Relaxed structures from a DFT study of N on O's site in amorphous In-Ga-Zn oxide (In:Ga:Zn = 5:1:3)

They can include metastable forms and reference structures, such as a clean host or a free molecule. Learned potentials proposed many of the starting structures, and made any amorphous part.

A periodic cell (Ga8In40NO95Zn24, charge -1), relaxed in HSE06:
168
Lattice="13.0195 0 0 0 13.0195 0 0 0 13.0195" pbc="T T T"
O 5.485 0.564 0.091
O 10.816 10.482 0.102
In 1.262 1.17 0.25
In 12.848 6.332 0.204
O 0.541 8.508 0.201
O 11.073 7.305 0.446
In 2.725 8.927 0.354
O 9.521 2.321 0.508
In 8.954 7.313 0.545
O 12.184 0.553 0.591
O 6.961 7.952 0.638
In 11.589 2.759 0.716
In 7.892 3.714 0.728
In 3.825 12.436 0.679
O 3.962 5.161 0.773
Ga 6.275 9.628 0.944
O 2.537 10.891 0.886
O 5.895 3.148 1.132
In 2.001 4.334 1.059
In 5.144 6.927 1.081
O 0.562 2.767 1.427
In 11.817 9.102 1.401
Zn 9.069 0.644 1.489
Zn 9.362 10.785 1.542
O 4.743 8.966 1.743
O 7.386 10.904 1.735
O 2.381 0.618 1.983
Zn 5.745 1.247 1.959
N 0.672 5.785 2.017
O 9.652 8.928 2.041
Zn 12.111 12.709 2.342
O 10.981 3.69 2.495
O 2.171 8.649 2.532
O 10.126 12.368 2.547
In 4.705 4.109 2.627
Zn 1.621 10.655 2.564
O 12.71 10.842 2.56
O 7.556 0.71 2.712
O 8.881 6.261 2.67
O 4.86 12.539 2.662
O 7.923 3.902 2.781
O 5.591 5.957 2.814
O 2.732 3.534 2.871
Zn 0.954 7.334 3.211
Ga 1.607 2.017 3.257
Ga 9.616 4.492 3.415
In 12.561 4.741 3.394
O 12.063 8.345 3.418
In 6.559 11.707 3.519
O 0.122 0.804 3.556
O 5.402 2.335 3.581
Zn 7.247 5.827 3.645
In 10.093 7.645 3.659
In 3.869 9.154 3.656
Zn 3.261 12.75 3.825
In 7.49 2.262 4.084
O 2.679 10.937 4.194
O 10.855 5.673 4.323
O 0.61 3.304 4.423
O 5.624 10.092 4.405
Zn 9.62 12.248 4.401
In 12.379 10.2 4.564
O 2.782 1.35 4.8
O 9.128 3.362 4.915
O 0.931 6.285 4.891
O 4.118 4.458 5.001
In 2.096 4.599 5.059
O 4.286 7.675 5.109
O 7.785 12.351 5.111
Ga 12.793 0.638 5.304
O 10.458 10.675 5.261
O 10.874 0.607 5.533
In 4.567 2.434 5.485
O 9.192 7.893 5.501
O 6.939 5.606 5.552
O 0.821 9.223 5.587
O 0.064 11.899 5.802
Zn 4.972 5.986 5.881
O 6.636 2.447 5.954
Zn 10.323 2.38 6.076
Zn 10.784 5.758 6.248
In 5.293 9.089 6.228
Zn 0.595 7.505 6.376
In 1.883 10.729 6.485
O 0.429 1.635 6.725
O 11.435 3.939 6.669
In 7.76 3.995 6.728
Zn 7.958 6.93 6.708
O 3.218 12.292 6.81
In 10.236 8.857 6.947
Ga 7.351 12.105 6.897
In 10.96 12.019 6.969
O 1.497 4.387 7.091
O 11.682 7.244 7.158
In 2.335 1.009 7.284
Ga 0.019 3.36 7.315
O 3.568 9.626 7.348
O 6.278 10.651 7.258
O 3.858 2.359 7.411
O 9.154 5.432 7.381
O 6.398 7.797 7.425
O 11.567 10.135 7.649
O 9.191 2.546 7.667
O 6.359 0.314 7.828
O 4.515 5.471 7.822
O 8.974 11.901 7.801
Zn 4.504 11.368 7.933
O 1.308 7.572 8.22
Zn 7.644 1.665 8.404
O 8.877 8.447 8.488
O 11.979 12.738 8.591
O 6.795 3.521 8.686
In 10.337 4.073 8.687
In 2.128 5.602 8.672
Zn 7.058 9.383 8.664
O 1.448 10.658 8.742
In 4.684 3.59 8.907
O 12.241 3.081 8.993
In 5.399 6.891 9.128
In 12.308 7.189 9.198
In 2.818 8.85 9.222
O 1.723 0.714 9.323
In 12.391 10.828 9.361
O 5.119 8.908 9.603
Zn 5.659 0.271 9.669
O 0.265 5.496 9.676
Ga 8.697 11.832 9.688
In 12.568 1.218 9.822
O 7.315 6.361 9.849
O 4.374 11.798 9.842
O 2.807 3.979 9.889
O 10.439 6.114 9.875
O 3.364 6.829 9.881
Ga 8.933 7.265 9.912
O 7.915 0.502 10.05
O 7.321 10.712 10.059
O 4.724 1.849 10.302
O 12.101 8.897 10.394
O 10.269 11.212 10.447
In 2.245 11.8 10.411
O 9.357 3.619 10.471
In 7.349 4.433 10.577
In 2.61 2.033 10.73
Zn 5.491 10.367 10.793
Zn 0.258 4.153 11.039
O 5.247 4.602 11.009
O 10.933 1.048 11.121
O 2.382 9.717 11.149
O 0.066 11.559 11.238
O 0.574 2.215 11.417
Zn 10.341 9.48 11.385
In 8.99 1.63 11.473
O 9.08 8.111 11.531
Zn 10.204 5.055 11.617
In 3.47 5.623 11.651
Zn 0.468 9.608 11.651
O 7.255 2.789 11.9
O 2.596 0.093 12.015
In 11.2 12.296 12.141
O 1.455 5.334 12.235
In 5.132 2.636 12.279
O 11.813 4.454 12.449
O 3.922 7.519 12.539
O 3.043 2.745 12.701
O 8.546 5.368 12.668
O 5.641 10.804 12.668
O 8.779 12.781 12.764
Zn 6.953 12.259 12.874
